Relaxed crystal structures

ReCoB (Pnma), no spin, relaxed in r2SCAN:
{"group": "Pnma", "cell": {"a": 5.598, "b": 3.243, "c": 6.465}, "sites": [["Re", "4c", 0.0287, 0.25, 0.6714], ["Co", "4c", 0.1453, 0.25, 0.0552], ["B", "4c", 0.7699, 0.25, 0.1249]]}

ReNiIr (Ama2), relaxed in r2SCAN:
{"group": "Ama2", "cell": {"a": 4.308, "b": 4.592, "c": 7.933}, "sites": [["Re", "4b", 0.25, 0.3248, 0], ["Ni", "4b", 0.25, 0.3314, 0.3405], ["Ir", "4b", 0.25, 0.3217, 0.675]]}

ReNiOs (Ama2), relaxed in r2SCAN:
{"group": "Ama2", "cell": {"a": 4.292, "b": 4.587, "c": 7.949}, "sites": [["Re", "4b", 0.25, 0.3292, 0], ["Ni", "4b", 0.25, 0.3384, 0.3352], ["Os", "4b", 0.25, 0.3309, 0.6749]]}

ReNiOs (P21/m), relaxed in r2SCAN:
{"group": "P2_1/m", "cell": {"a": 4.598, "b": 4.291, "c": 4.583, "beta": 120.02}, "sites": [["Re", "2e", 0.1771, 0.25, 0.0026], ["Ni", "2e", 0.4992, 0.25, 0.6585], ["Os", "2e", 0.8245, 0.25, 0.3317]]}
